Relaxed surfaces of TiZnPt6 (P4/mmm)

Miller indices refer to the conventional cell with roughly a = 3.9 Å, c = 7.8 Å. A slab's termination, or an adsorbate's site, needn't be the most stable one. Unless it was free, the lattice is the bulk crystal's, which may come from another functional.

A (112) slab with H added as an adsorbate (1 H, 24 Pt, 4 Ti and 4 Zn atoms), relaxed in RPBE with the first 16 atoms held:
33
Lattice="5.6126 0 0 0 9.6758 0 0 0 21.5949" pbc="T T F"
Pt 1.429 0.754 6.15
Pt 4.184 0.754 6.15
Zn 0 3.183 6.065
Pt 1.383 5.653 6.112
Pt 4.229 5.653 6.112
Pt 0 8.004 6.073
Pt 2.806 3.17 6.201
Ti 2.806 8.037 6.244
Ti 0 6.424 8.264
Pt 0 1.589 8.43
Zn 2.806 1.56 8.392
Pt 1.4 4.025 8.45
Pt 4.213 4.025 8.45
Pt 2.806 6.401 8.405
Pt 1.396 8.805 8.386
Pt 4.217 8.805 8.386
Pt 1.409 7.18 10.648
Pt 4.204 7.18 10.648
Pt 1.414 2.413 10.713
Pt 4.198 2.413 10.713
Pt 0 4.809 10.698
Pt 2.806 9.621 10.662
Zn 0 9.651 10.696
Ti 2.806 4.789 10.815
Ti 0 3.133 12.829
Pt 1.374 0.774 12.944
Pt 4.238 0.774 12.944
Pt 0 8.045 12.891
Pt 1.409 5.568 13.006
Pt 4.203 5.568 13.006
Zn 2.806 8.033 13.018
Pt 2.806 3.176 13.065
H 2.806 4.75 14.024

A (112) slab with H added as an adsorbate (1 H, 24 Pt, 4 Ti and 4 Zn atoms), relaxed in RPBE with the first 16 atoms held:
33
Lattice="5.6126 0 0 0 9.6758 0 0 0 21.5949" pbc="T T F"
Pt 1.429 0.754 6.15
Pt 4.184 0.754 6.15
Zn 0 3.183 6.065
Pt 1.383 5.653 6.112
Pt 4.229 5.653 6.112
Pt 0 8.004 6.073
Pt 2.806 3.17 6.201
Ti 2.806 8.037 6.244
Ti 0 6.424 8.264
Pt 0 1.589 8.43
Zn 2.806 1.56 8.392
Pt 1.4 4.025 8.45
Pt 4.213 4.025 8.45
Pt 2.806 6.401 8.405
Pt 1.396 8.805 8.386
Pt 4.217 8.805 8.386
Pt 1.405 7.172 10.642
Pt 4.205 7.171 10.642
Pt 1.41 2.382 10.71
Pt 4.202 2.382 10.71
Pt 0 4.788 10.688
Pt 2.805 9.612 10.686
Zn 5.612 9.636 10.725
Ti 2.806 4.769 10.824
Ti 0 3.169 12.838
Pt 5.61 7.982 12.896
Pt 1.401 0.731 12.987
Pt 4.207 0.73 12.986
Pt 2.806 3.187 13.01
Pt 1.42 5.521 12.982
Pt 4.191 5.521 12.982
Zn 2.804 7.995 13.029
H 5.611 1.116 14.036

A (112) slab with OH added as an adsorbate (1 H, 1 O, 24 Pt, 4 Ti and 4 Zn atoms), relaxed in RPBE with the first 16 atoms held:
34
Lattice="5.6126 0 0 0 9.6758 0 0 0 21.5949" pbc="T T F"
Pt 1.429 0.754 6.15
Pt 4.184 0.754 6.15
Zn 0 3.183 6.065
Pt 1.383 5.653 6.112
Pt 4.229 5.653 6.112
Pt 0 8.004 6.073
Pt 2.806 3.17 6.201
Ti 2.806 8.037 6.244
Ti 0 6.424 8.264
Pt 0 1.589 8.43
Zn 2.806 1.56 8.392
Pt 1.4 4.025 8.45
Pt 4.213 4.025 8.45
Pt 2.806 6.401 8.405
Pt 1.396 8.805 8.386
Pt 4.217 8.805 8.386
Pt 1.407 7.187 10.636
Pt 4.204 7.187 10.636
Pt 2.806 9.635 10.646
Pt 1.402 2.408 10.7
Pt 4.223 2.412 10.719
Pt 0 4.803 10.675
Zn 5.612 9.646 10.685
Ti 2.805 4.769 10.788
Pt 1.379 0.739 12.905
Pt 4.224 0.739 12.908
Pt 1.415 5.562 12.946
Pt 4.183 5.567 12.944
Pt 5.609 8.015 12.881
Pt 2.794 3.203 12.959
Zn 2.802 8.018 13.025
Ti 5.607 3.158 13.249
O 5.552 3.057 15.055
H 4.996 2.593 15.698

A (112) slab (24 Pt, 4 Ti and 4 Zn atoms), relaxed in RPBE with the first 16 atoms held:
32
Lattice="5.6126 0 0 0 9.6758 0 0 0 21.5949" pbc="T T F"
Pt 1.429 0.754 6.15
Pt 4.184 0.754 6.15
Zn 0 3.183 6.065
Pt 1.383 5.653 6.112
Pt 4.229 5.653 6.112
Pt 0 8.004 6.073
Pt 2.806 3.17 6.201
Ti 2.806 8.037 6.244
Ti 0 6.424 8.264
Pt 0 1.589 8.43
Zn 2.806 1.56 8.392
Pt 1.4 4.025 8.45
Pt 4.213 4.025 8.45
Pt 2.806 6.401 8.405
Pt 1.396 8.805 8.386
Pt 4.217 8.805 8.386
Pt 1.408 7.181 10.647
Pt 4.204 7.181 10.647
Pt 1.41 2.4 10.706
Pt 4.203 2.4 10.706
Pt 0 4.806 10.689
Zn 0 9.639 10.701
Pt 2.806 9.618 10.663
Ti 2.806 4.779 10.828
Pt 1.376 0.769 12.941
Pt 4.238 0.77 12.941
Ti 0 3.159 12.851
Pt 0 8.026 12.895
Pt 2.806 3.192 13.016
Pt 1.421 5.541 12.982
Pt 4.192 5.54 12.982
Zn 2.807 8.016 13.027
